Relaxed structures: F-43m ZnS(110) on I-42m Cu2ZnGeS4(001)

4 cells of ZnS(110) on 3 of Cu2ZnGeS4(001), with [1-10] along [110]; the film is strained by +3.9% and −2.0% in the plane and −1.2% along its normal. The learned potential PET-MAD placed the film on the substrate, for up to three pairs of terminations. DFT then relaxed up to 6 Å on each side of the interface, with the rest of the substrate held and the rest of the film rigid, and the same atoms of each slab alone.

The interface (30 Cu, 15 Ge, 100 S and 55 Zn atoms), relaxed in r2SCAN+rVV10:
200
Lattice="5.2623 5.2623 0 -10.5246 5.2623 0 0 0 57.6" pbc="T T F"
Cu -7.902 5.267 6.92
Cu -2.64 5.267 6.92
Cu 2.623 5.267 6.92
S 1.218 1.538 7.178
S -6.493 3.737 7.177
S -1.231 3.737 7.177
S -4.044 6.801 7.178
S 1.218 6.801 7.178
S -6.493 8.999 7.177
Zn -0.003 0.003 8.51
Zn -5.266 5.266 8.51
Zn -0.003 5.266 8.51
Ge -2.634 2.635 8.555
Ge 2.628 2.635 8.555
Ge -2.634 7.897 8.555
S -1.363 1.348 9.908
S -3.903 3.926 9.908
S 1.36 3.926 9.908
S -6.626 6.61 9.908
S -1.363 6.61 9.908
S -3.903 9.189 9.908
Cu -5.258 2.632 11.185
Cu 0.004 2.632 11.185
Cu -7.892 5.265 11.212
Cu -2.63 5.265 11.212
Cu 2.633 5.265 11.212
Cu -5.258 7.895 11.185
S 1.276 1.276 12.505
S -6.538 3.986 12.505
S -1.276 3.986 12.505
S 3.986 3.986 12.505
S -3.986 6.538 12.505
S 1.276 6.538 12.505
Ge 0 0 13.851
Zn -2.631 2.631 13.851
Zn 2.631 2.631 13.851
Ge -5.262 5.262 13.851
Ge 0 5.262 13.851
Zn -2.631 7.894 13.851
S -1.276 1.276 15.196
S -3.986 3.986 15.196
S 1.276 3.986 15.196
S -6.538 6.538 15.196
S -1.276 6.538 15.196
S -3.986 9.249 15.196
Cu -5.262 2.631 16.496
Cu 0 2.631 16.496
Cu -7.894 5.262 16.496
Cu -2.631 5.262 16.496
Cu 2.631 5.262 16.496
Cu -5.262 7.893 16.496
S 1.355 1.355 17.795
S -6.617 3.907 17.795
S -1.355 3.907 17.795
S 3.907 3.907 17.795
S -3.907 6.617 17.795
S 1.355 6.617 17.795
Zn 0 0 19.141
Ge -2.631 2.631 19.141
Ge 2.631 2.631 19.141
Zn -5.262 5.262 19.141
Zn 0 5.262 19.141
Ge -2.631 7.894 19.141
S -1.355 1.355 20.486
S -3.907 3.907 20.486
S 1.355 3.907 20.486
S -6.617 6.617 20.486
S -1.355 6.617 20.486
S -3.907 9.17 20.486
Cu -5.262 2.631 21.786
Cu 0 2.631 21.786
Cu -7.894 5.262 21.786
Cu -2.631 5.262 21.786
Cu 2.631 5.262 21.786
Cu -5.262 7.893 21.786
S 1.276 1.276 23.085
S -6.538 3.986 23.085
S -1.276 3.986 23.085
S 3.986 3.986 23.085
S -3.986 6.538 23.085
S 1.276 6.538 23.085
Ge 0 0 24.431
Zn -2.631 2.631 24.431
Zn 2.631 2.631 24.431
Ge -5.262 5.262 24.431
Ge 0 5.262 24.431
Zn -2.631 7.894 24.431
S -1.276 1.276 25.776
S -3.986 3.986 25.776
S 1.276 3.986 25.776
S -6.538 6.538 25.776
S -1.276 6.538 25.776
S -3.986 9.249 25.776
Cu -0.017 2.651 27.089
Cu -2.551 5.184 27.064
Cu -7.933 5.304 27.073
Cu 2.602 5.289 27.075
Cu 0.054 7.836 27.076
Cu -5.277 7.907 27.086
S -6.616 3.897 28.265
S -3.853 6.588 28.268
S 1.332 1.374 28.4
S 3.881 3.934 28.365
S -1.329 3.902 28.476
S 1.348 6.584 28.459
Zn -5.279 5.284 29.56
Ge -2.656 7.928 29.61
Ge -7.867 7.893 29.737
Ge -2.613 2.592 29.809
Zn 5.231 5.267 29.751
Zn 0.05 5.206 29.901
S -6.469 6.665 30.939
S -4.058 3.892 31.037
S -4.013 8.99 30.97
S -1.261 6.854 31.072
S -1.325 1.379 31.179
S 1.336 3.709 31.261
Cu -2.46 5.196 31.746
Cu -7.957 5.271 31.711
Cu 2.165 5.591 32.044
S 1.041 6.771 33.646
Zn -3.802 3.749 33.738
S -1.568 4.2 33.672
S -5.742 8.379 33.664
S -8.432 5.811 33.824
Zn -1.22 6.458 33.8
Zn 2.612 2.741 34.006
Zn -5.29 10.47 34.214
S -4.985 4.971 35.391
Zn -4.724 7.316 35.43
S -2.385 7.633 35.434
Zn -7.297 4.682 35.498
S -1.154 1.133 35.744
Zn -0.769 3.411 35.675
S 1.509 3.746 35.712
Zn 1.827 6.027 35.666
Zn -4.097 4.087 37.399
S -8.287 5.64 37.436
Zn -1.469 6.715 37.411
S -5.651 8.263 37.422
Zn -0.072 0.047 37.511
Zn 2.566 2.686 37.498
S -1.791 4.411 37.491
S 0.835 7.044 37.487
S -1.094 1.078 39.329
Zn -0.771 3.387 39.331
S 1.537 3.709 39.329
Zn -7.349 4.703 39.331
S -5.04 5.025 39.329
Zn 1.861 6.018 39.331
Zn -4.717 7.334 39.331
S -2.409 7.656 39.329
Zn -0.113 0.098 41.206
Zn 2.518 2.729 41.206
Zn -4.06 4.045 41.206
S -1.751 4.367 41.204
S -8.329 5.683 41.204
Zn -1.428 6.676 41.206
S 0.88 6.998 41.204
S -5.698 8.314 41.204
S -1.094 1.078 43.079
Zn -0.771 3.387 43.081
S 1.537 3.709 43.079
Zn -7.349 4.703 43.081
S -5.04 5.025 43.079
Zn 1.861 6.018 43.081
Zn -4.717 7.334 43.081
S -2.409 7.656 43.079
Zn -0.113 0.098 44.956
Zn 2.518 2.729 44.956
Zn -4.06 4.045 44.956
S -1.751 4.367 44.954
S -8.329 5.683 44.954
Zn -1.428 6.676 44.956
S 0.88 6.998 44.954
S -5.698 8.314 44.954
S -1.08 1.066 46.847
Zn -0.76 3.378 46.8
S 1.551 3.697 46.847
Zn -7.338 4.694 46.8
S -5.027 5.012 46.847
Zn 1.871 6.009 46.8
Zn -4.707 7.325 46.8
S -2.396 7.644 46.847
S -1.749 4.366 48.687
S -8.327 5.682 48.687
S 0.882 6.997 48.687
S -5.696 8.313 48.687
Zn -0.112 0.099 48.787
Zn 2.519 2.73 48.787
Zn -4.059 4.046 48.787
Zn -1.428 6.677 48.787
Zn -0.499 3.112 50.112
Zn -7.077 4.428 50.112
Zn 2.133 5.743 50.112
Zn -4.445 7.059 50.112
S -1.037 1.02 50.688
S 1.594 3.651 50.688
S -4.984 4.967 50.688
S -2.353 7.598 50.688

The strained slab of F-43m ZnS(110) alone (40 S and 40 Zn atoms), relaxed in r2SCAN+rVV10:
80
Lattice="5.2623 5.2623 0 -10.5246 5.2623 0 0 0 30.24" pbc="T T F"
S -1.694 4.308 6.575
S -8.271 5.624 6.575
S 0.938 6.939 6.575
S -5.641 8.255 6.575
Zn -3.787 3.769 7.15
Zn -1.155 6.4 7.151
Zn -7.733 7.716 7.15
Zn -5.102 10.347 7.15
Zn -0.769 3.387 8.475
Zn -7.346 4.703 8.475
Zn 1.863 6.018 8.475
Zn -4.715 7.334 8.475
S -1.091 1.077 8.575
S 1.541 3.708 8.575
S -5.037 5.023 8.575
S -2.406 7.655 8.576
S -1.737 4.354 10.417
S -8.314 5.669 10.417
S 0.895 6.985 10.417
S -5.683 8.301 10.417
Zn -0.101 0.088 10.459
Zn 2.53 2.719 10.459
Zn -4.048 4.035 10.459
Zn -1.416 6.666 10.459
S -1.093 1.078 12.306
Zn -0.77 3.387 12.308
S 1.538 3.709 12.306
Zn -7.348 4.702 12.308
S -5.04 5.025 12.306
Zn 1.861 6.018 12.308
Zn -4.717 7.333 12.308
S -2.408 7.656 12.306
Zn -0.112 0.098 14.183
Zn 2.519 2.729 14.183
Zn -4.059 4.045 14.183
S -1.751 4.367 14.182
S -8.329 5.682 14.182
Zn -1.428 6.676 14.183
S 0.88 6.998 14.182
S -5.697 8.314 14.182
S -1.093 1.078 16.057
Zn -0.77 3.387 16.058
S 1.538 3.709 16.057
Zn -7.348 4.702 16.058
S -5.04 5.025 16.057
Zn 1.861 6.018 16.058
Zn -4.717 7.333 16.058
S -2.408 7.656 16.057
Zn -0.112 0.098 17.933
Zn 2.519 2.729 17.933
Zn -4.059 4.045 17.933
S -1.751 4.367 17.932
S -8.329 5.682 17.932
Zn -1.428 6.676 17.933
S 0.88 6.998 17.932
S -5.697 8.314 17.932
S -1.079 1.065 19.825
Zn -0.76 3.378 19.778
S 1.552 3.697 19.825
Zn -7.338 4.693 19.778
S -5.026 5.012 19.825
Zn 1.872 6.009 19.778
Zn -4.706 7.324 19.778
S -2.395 7.643 19.825
S -1.749 4.366 21.665
S -8.327 5.682 21.665
S 0.883 6.997 21.665
S -5.695 8.313 21.665
Zn -0.111 0.099 21.764
Zn 2.52 2.73 21.764
Zn -4.058 4.045 21.764
Zn -1.427 6.676 21.764
Zn -0.498 3.112 23.089
Zn -7.076 4.427 23.089
Zn 2.133 5.743 23.089
Zn -4.445 7.058 23.089
S -1.036 1.02 23.665
S 1.595 3.651 23.665
S -4.983 4.966 23.665
S -2.352 7.598 23.665
